Relaxed surfaces of PdAu2 (P-3m1)

Miller indices refer to the conventional cell with roughly a = 2.9 Å, c = 7.0 Å. A slab's termination, or an adsorbate's site, needn't be the most stable one. Unless it was free, the lattice is the bulk crystal's, which may come from another functional.

A (0001) slab with O added as an adsorbate (Au28OPd14), relaxed in r2SCAN with the first 21 atoms held:
43
Lattice="-1.4395 7.4797 0 -7.1974 2.4932 0 0 0 25.7757" pbc="T T F"
Au -1.439 0.831 5.867
Au -5.758 3.324 5.867
Au -2.879 3.324 5.867
Au -7.197 5.818 5.867
Au -4.318 5.818 5.867
Au -1.439 5.818 5.867
Au -5.758 8.311 5.867
Pd 0 0 8.164
Pd -4.318 2.493 8.164
Pd -1.439 2.493 8.164
Pd -5.758 4.986 8.164
Pd -2.879 4.986 8.164
Pd -7.197 7.48 8.164
Pd -4.318 7.48 8.164
Au -2.879 1.662 10.435
Au -7.197 4.155 10.435
Au -4.318 4.155 10.435
Au -1.439 4.155 10.435
Au -5.758 6.649 10.435
Au -2.879 6.649 10.435
Au -7.197 9.142 10.435
Au -1.439 0.831 12.83
Au -5.753 3.322 12.847
Au -2.879 3.33 12.847
Au -7.197 5.812 12.834
Au -4.323 5.814 12.847
Au -1.444 5.82 12.834
Au -5.754 8.314 12.834
Pd -0.016 0.008 15.11
Pd -4.305 2.491 15.126
Pd -1.439 2.476 15.11
Pd -5.767 4.976 15.126
Pd -2.884 4.999 15.126
Pd -7.197 7.48 15.087
Pd -4.304 7.489 15.11
Au -1.422 4.136 17.363
Au -4.318 4.155 17.395
Au -5.75 6.674 17.363
Au -7.223 9.136 17.363
Au -3 1.715 17.462
Au -7.091 4.234 17.462
Au -2.864 6.517 17.462
O -1.439 0.831 18.595

A (0001) slab with O added as an adsorbate (Au28OPd14), relaxed in r2SCAN with the first 21 atoms held:
43
Lattice="-1.4395 7.4797 0 -7.1974 2.4932 0 0 0 25.7757" pbc="T T F"
Au -1.439 0.831 5.867
Au -5.758 3.324 5.867
Au -2.879 3.324 5.867
Au -7.197 5.818 5.867
Au -4.318 5.818 5.867
Au -1.439 5.818 5.867
Au -5.758 8.311 5.867
Pd 0 0 8.164
Pd -4.318 2.493 8.164
Pd -1.439 2.493 8.164
Pd -5.758 4.986 8.164
Pd -2.879 4.986 8.164
Pd -7.197 7.48 8.164
Pd -4.318 7.48 8.164
Au -2.879 1.662 10.435
Au -7.197 4.155 10.435
Au -4.318 4.155 10.435
Au -1.439 4.155 10.435
Au -5.758 6.649 10.435
Au -2.879 6.649 10.435
Au -7.197 9.142 10.435
Au -1.434 0.83 12.842
Au -5.762 3.32 12.842
Au -2.879 3.324 12.842
Au -7.201 5.824 12.829
Au -4.322 5.811 12.829
Au -1.442 5.823 12.842
Au -5.75 8.311 12.829
Pd 0 0 15.144
Pd -4.327 2.474 15.102
Pd -1.418 2.496 15.102
Pd -5.787 4.972 15.103
Pd -2.892 5.003 15.102
Pd -7.195 7.512 15.103
Pd -4.292 7.462 15.103
Au -5.758 6.649 17.339
Au -2.865 1.66 17.355
Au -4.327 4.144 17.355
Au -1.445 4.169 17.355
Au -7.23 4.292 17.522
Au -2.981 6.552 17.522
Au -7.063 9.101 17.522
O 0 0 18.64

A (0001) slab with O2H added as an adsorbate (Au28HO2Pd14), relaxed in r2SCAN with the first 21 atoms held:
45
Lattice="-1.4395 7.4797 0 -7.1974 2.4932 0 0 0 25.7757" pbc="T T F"
Au -1.439 0.831 5.867
Au -5.758 3.324 5.867
Au -2.879 3.324 5.867
Au -7.197 5.818 5.867
Au -4.318 5.818 5.867
Au -1.439 5.818 5.867
Au -5.758 8.311 5.867
Pd 0 0 8.164
Pd -4.318 2.493 8.164
Pd -1.439 2.493 8.164
Pd -5.758 4.986 8.164
Pd -2.879 4.986 8.164
Pd -7.197 7.48 8.164
Pd -4.318 7.48 8.164
Au -2.879 1.662 10.435
Au -7.197 4.155 10.435
Au -4.318 4.155 10.435
Au -1.439 4.155 10.435
Au -5.758 6.649 10.435
Au -2.879 6.649 10.435
Au -7.197 9.142 10.435
Au -1.439 0.833 12.836
Au -5.758 3.319 12.832
Au -2.892 3.322 12.842
Au -7.2 5.822 12.824
Au -4.314 5.82 12.827
Au -1.438 5.814 12.832
Au -5.749 8.308 12.848
Pd -4.339 2.481 15.13
Pd -1.446 2.498 15.087
Pd -5.753 4.993 15.082
Pd -2.871 5 15.11
Pd -7.205 7.49 15.111
Pd -4.297 7.468 15.122
Pd -8.635 9.966 15.103
Au -2.888 1.671 17.396
Au -1.448 4.086 17.371
Au -7.177 4.191 17.354
Au -4.313 4.193 17.377
Au -5.763 6.659 17.379
Au -2.92 6.704 17.425
Au -7.155 9.188 17.427
O -1.405 6.524 19.223
O -1.501 5.152 19.695
H -7.858 7.549 20.166

A (0001) slab with O2H added as an adsorbate (Au28HO2Pd14), relaxed in r2SCAN with the first 21 atoms held:
45
Lattice="-1.4395 7.4797 0 -7.1974 2.4932 0 0 0 25.7757" pbc="T T F"
Au -1.439 0.831 5.867
Au -5.758 3.324 5.867
Au -2.879 3.324 5.867
Au -7.197 5.818 5.867
Au -4.318 5.818 5.867
Au -1.439 5.818 5.867
Au -5.758 8.311 5.867
Pd 0 0 8.164
Pd -4.318 2.493 8.164
Pd -1.439 2.493 8.164
Pd -5.758 4.986 8.164
Pd -2.879 4.986 8.164
Pd -7.197 7.48 8.164
Pd -4.318 7.48 8.164
Au -2.879 1.662 10.435
Au -7.197 4.155 10.435
Au -4.318 4.155 10.435
Au -1.439 4.155 10.435
Au -5.758 6.649 10.435
Au -2.879 6.649 10.435
Au -7.197 9.142 10.435
Au -1.441 0.835 12.835
Au -5.757 3.316 12.836
Au -2.881 3.335 12.843
Au -7.199 5.815 12.823
Au -4.317 5.818 12.838
Au -1.442 5.818 12.836
Au -5.753 8.311 12.833
Pd -4.309 2.491 15.103
Pd -1.446 2.491 15.104
Pd -5.757 4.982 15.086
Pd -2.88 5.02 15.138
Pd -7.2 7.478 15.088
Pd -4.303 7.479 15.119
Pd -1.454 7.468 15.112
Au -2.898 1.687 17.407
Au -4.339 4.145 17.393
Au -1.433 4.132 17.39
Au -7.181 4.152 17.369
Au -5.784 6.637 17.365
Au -7.186 9.122 17.379
Au -2.88 6.615 17.45
O -2.853 7.078 19.531
O -3.709 8.19 19.802
H -4.515 7.752 20.117
